Relaxed surfaces of Ca3AlN3 (P21/c)

Miller indices refer to the conventional cell with roughly a = 6.8 Å, b = 6.0 Å, c = 9.6 Å, beta = 94.0°. A slab's termination, or an adsorbate's site, needn't be the most stable one. Unless it was free, the lattice is the bulk crystal's, which may come from another functional.

A (100) slab with O added as an adsorbate (Al8Ca24N24O), relaxed in r2SCAN+rVV10 with the first 38 atoms held:
57
Lattice="6.0789 0 0 0 9.7344 0 0 0 26.9476" pbc="T T F"
Ca 1.187 2.605 6.272
Ca 1.852 7.472 6.272
Ca 4.127 4.114 6.434
Ca 4.991 8.981 6.434
N 3.323 1.997 6.812
N 5.795 6.865 6.812
N 0.698 0.438 7.188
N 2.342 5.306 7.188
Al 2.466 0.631 7.784
Al 0.573 5.498 7.784
N 5.869 3.791 7.998
N 3.249 8.659 7.998
Ca 5.18 1.61 8.465
Ca 3.938 6.478 8.465
Ca 2.215 3.418 9.199
Ca 0.824 8.286 9.199
N 2.838 1.187 9.621
N 0.201 6.054 9.621
Al 5.521 4.348 9.899
Al 3.597 9.215 9.899
N 3.792 4.618 10.596
N 5.327 9.486 10.596
N 0.386 3.153 10.983
N 2.654 8.02 10.983
Ca 1.185 0.889 11.28
Ca 4.285 2.089 11.323
Ca 1.855 5.756 11.28
Ca 4.833 6.956 11.323
Ca 1.246 3.231 13.124
Ca 1.794 8.098 13.124
Ca 4.224 4.431 13.167
Ca 4.894 9.298 13.167
N 3.425 2.167 13.465
N 5.693 7.034 13.465
N 0.752 0.701 13.852
N 2.287 5.569 13.852
Al 2.482 0.972 14.549
Al 0.558 5.839 14.549
N 5.873 4.131 14.83
N 3.236 8.999 14.813
Ca 3.858 6.799 15.24
Ca 5.267 1.882 15.28
Ca 2.208 3.702 15.948
Ca 0.892 8.573 15.977
N 2.852 1.525 16.448
N 0.191 6.397 16.452
Al 5.452 4.716 16.609
Al 3.612 9.548 16.656
N 3.732 4.88 17.289
N 5.378 9.715 17.25
N 0.284 3.272 17.415
N 2.744 8.182 17.62
Ca 1.097 1.156 18.038
Ca 1.945 6.085 18.021
Ca 4.267 2.685 18.231
Ca 4.879 7.588 18.184
O 0.277 3.036 18.931

A (100) slab with O added as an adsorbate (Al8Ca24N24O), relaxed in r2SCAN+rVV10 with the first 38 atoms held:
57
Lattice="6.0789 0 0 0 9.7344 0 0 0 26.9476" pbc="T T F"
Ca 1.187 2.605 6.272
Ca 1.852 7.472 6.272
Ca 4.127 4.114 6.434
Ca 4.991 8.981 6.434
N 3.323 1.997 6.812
N 5.795 6.865 6.812
N 0.698 0.438 7.188
N 2.342 5.306 7.188
Al 2.466 0.631 7.784
Al 0.573 5.498 7.784
N 5.869 3.791 7.998
N 3.249 8.659 7.998
Ca 5.18 1.61 8.465
Ca 3.938 6.478 8.465
Ca 2.215 3.418 9.199
Ca 0.824 8.286 9.199
N 2.838 1.187 9.621
N 0.201 6.054 9.621
Al 5.521 4.348 9.899
Al 3.597 9.215 9.899
N 3.792 4.618 10.596
N 5.327 9.486 10.596
N 0.386 3.153 10.983
N 2.654 8.02 10.983
Ca 1.185 0.889 11.28
Ca 4.285 2.089 11.323
Ca 1.855 5.756 11.28
Ca 4.833 6.956 11.323
Ca 1.246 3.231 13.124
Ca 1.794 8.098 13.124
Ca 4.224 4.431 13.167
Ca 4.894 9.298 13.167
N 3.425 2.167 13.465
N 5.693 7.034 13.465
N 0.752 0.701 13.852
N 2.287 5.569 13.852
Al 2.482 0.972 14.549
Al 0.558 5.839 14.549
N 5.869 4.144 14.822
N 3.249 8.991 14.81
Ca 5.24 1.943 15.239
Ca 3.869 6.739 15.294
Ca 2.14 3.685 16.013
Ca 0.906 8.519 15.956
N 2.839 1.506 16.448
N 0.201 6.39 16.47
Al 3.542 9.527 16.608
Al 5.497 4.677 16.688
N 5.377 0.011 17.155
N 3.728 4.837 17.273
N 0.295 3.295 17.61
N 2.76 8.171 17.603
Ca 1.964 6.052 18.021
Ca 1.111 1.206 18.059
Ca 4.289 2.622 18.242
Ca 4.894 7.746 18.309
O 5.157 0.331 18.654

A (100) slab with O added as an adsorbate (Al8Ca24N24O), relaxed in r2SCAN+rVV10 with the first 38 atoms held:
57
Lattice="6.0789 0 0 0 9.7344 0 0 0 26.9476" pbc="T T F"
Ca 1.187 2.605 6.272
Ca 1.852 7.472 6.272
Ca 4.127 4.114 6.434
Ca 4.991 8.981 6.434
N 3.323 1.997 6.812
N 5.795 6.865 6.812
N 0.698 0.438 7.188
N 2.342 5.306 7.188
Al 2.466 0.631 7.784
Al 0.573 5.498 7.784
N 5.869 3.791 7.998
N 3.249 8.659 7.998
Ca 5.18 1.61 8.465
Ca 3.938 6.478 8.465
Ca 2.215 3.418 9.199
Ca 0.824 8.286 9.199
N 2.838 1.187 9.621
N 0.201 6.054 9.621
Al 5.521 4.348 9.899
Al 3.597 9.215 9.899
N 3.792 4.618 10.596
N 5.327 9.486 10.596
N 0.386 3.153 10.983
N 2.654 8.02 10.983
Ca 1.185 0.889 11.28
Ca 4.285 2.089 11.323
Ca 1.855 5.756 11.28
Ca 4.833 6.956 11.323
Ca 1.246 3.231 13.124
Ca 1.794 8.098 13.124
Ca 4.224 4.431 13.167
Ca 4.894 9.298 13.167
N 3.425 2.167 13.465
N 5.693 7.034 13.465
N 0.752 0.701 13.852
N 2.287 5.569 13.852
Al 2.482 0.972 14.549
Al 0.558 5.839 14.549
N 5.885 4.141 14.838
N 3.223 8.982 14.853
Ca 5.28 1.914 15.252
Ca 3.882 6.74 15.256
Ca 2.105 3.711 15.999
Ca 0.929 8.632 15.99
N 0.257 6.418 16.441
N 2.711 1.494 16.457
Al 3.613 9.61 16.633
Al 5.521 4.719 16.689
N 5.344 0.141 17.143
N 3.732 4.861 17.209
N 0.281 3.357 17.683
N 2.915 8.25 17.825
Ca 1.043 1.197 18.076
Ca 2.02 6.115 18.06
Ca 4.211 2.75 18.16
Ca 5.265 7.802 18.226
O 1.49 8.414 18.369

A (100) slab with O added as an adsorbate (Al8Ca24N24O), relaxed in r2SCAN+rVV10 with the first 38 atoms held:
57
Lattice="6.0789 0 0 0 9.7344 0 0 0 26.9476" pbc="T T F"
Ca 1.187 2.605 6.272
Ca 1.852 7.472 6.272
Ca 4.127 4.114 6.434
Ca 4.991 8.981 6.434
N 3.323 1.997 6.812
N 5.795 6.865 6.812
N 0.698 0.438 7.188
N 2.342 5.306 7.188
Al 2.466 0.631 7.784
Al 0.573 5.498 7.784
N 5.869 3.791 7.998
N 3.249 8.659 7.998
Ca 5.18 1.61 8.465
Ca 3.938 6.478 8.465
Ca 2.215 3.418 9.199
Ca 0.824 8.286 9.199
N 2.838 1.187 9.621
N 0.201 6.054 9.621
Al 5.521 4.348 9.899
Al 3.597 9.215 9.899
N 3.792 4.618 10.596
N 5.327 9.486 10.596
N 0.386 3.153 10.983
N 2.654 8.02 10.983
Ca 1.185 0.889 11.28
Ca 4.285 2.089 11.323
Ca 1.855 5.756 11.28
Ca 4.833 6.956 11.323
Ca 1.246 3.231 13.124
Ca 1.794 8.098 13.124
Ca 4.224 4.431 13.167
Ca 4.894 9.298 13.167
N 3.425 2.167 13.465
N 5.693 7.034 13.465
N 0.752 0.701 13.852
N 2.287 5.569 13.852
Al 2.482 0.972 14.549
Al 0.558 5.839 14.549
N 5.838 4.14 14.841
N 3.193 8.969 14.88
Ca 5.23 1.923 15.278
Ca 3.883 6.765 15.3
Ca 2.171 3.82 16.03
Ca 0.793 8.559 16.023
N 2.787 1.604 16.408
N 0.445 6.324 16.403
Al 5.492 4.782 16.692
Al 3.448 9.616 16.655
N 5.276 0.062 17.058
N 3.741 5 17.269
N 0.232 3.28 17.445
N 2.528 8.629 17.944
Ca 2.041 6.348 18.078
Ca 1.015 1.12 18.185
Ca 4.214 2.643 18.281
Ca 4.577 8.804 19.062
O 5.193 1.064 19.484

A (100) slab with S added as an adsorbate (Al8Ca24N24S), relaxed in r2SCAN+rVV10 with the first 38 atoms held:
57
Lattice="6.0789 0 0 0 9.7344 0 0 0 26.9476" pbc="T T F"
Ca 1.187 2.605 6.272
Ca 1.852 7.472 6.272
Ca 4.127 4.114 6.434
Ca 4.991 8.981 6.434
N 3.323 1.997 6.812
N 5.795 6.865 6.812
N 0.698 0.438 7.188
N 2.342 5.306 7.188
Al 2.466 0.631 7.784
Al 0.573 5.498 7.784
N 5.869 3.791 7.998
N 3.249 8.659 7.998
Ca 5.18 1.61 8.465
Ca 3.938 6.478 8.465
Ca 2.215 3.418 9.199
Ca 0.824 8.286 9.199
N 2.838 1.187 9.621
N 0.201 6.054 9.621
Al 5.521 4.348 9.899
Al 3.597 9.215 9.899
N 3.792 4.618 10.596
N 5.327 9.486 10.596
N 0.386 3.153 10.983
N 2.654 8.02 10.983
Ca 1.185 0.889 11.28
Ca 4.285 2.089 11.323
Ca 1.855 5.756 11.28
Ca 4.833 6.956 11.323
Ca 1.246 3.231 13.124
Ca 1.794 8.098 13.124
Ca 4.224 4.431 13.167
Ca 4.894 9.298 13.167
N 3.425 2.167 13.465
N 5.693 7.034 13.465
N 0.752 0.701 13.852
N 2.287 5.569 13.852
Al 2.482 0.972 14.549
Al 0.558 5.839 14.549
N 5.882 4.14 14.827
N 3.242 8.987 14.822
Ca 5.266 1.929 15.251
Ca 3.855 6.739 15.298
Ca 0.848 8.586 15.931
Ca 2.132 3.684 15.969
N 2.808 1.511 16.449
N 0.189 6.412 16.468
Al 3.65 9.587 16.591
Al 5.499 4.694 16.674
N 5.376 0.037 17.236
N 3.718 4.828 17.228
N 2.761 8.172 17.485
N 0.302 3.356 17.661
Ca 1.08 1.216 18.07
Ca 1.917 5.935 18.056
Ca 4.233 2.718 18.195
Ca 4.985 7.704 18.308
S 2.339 8.393 19.218
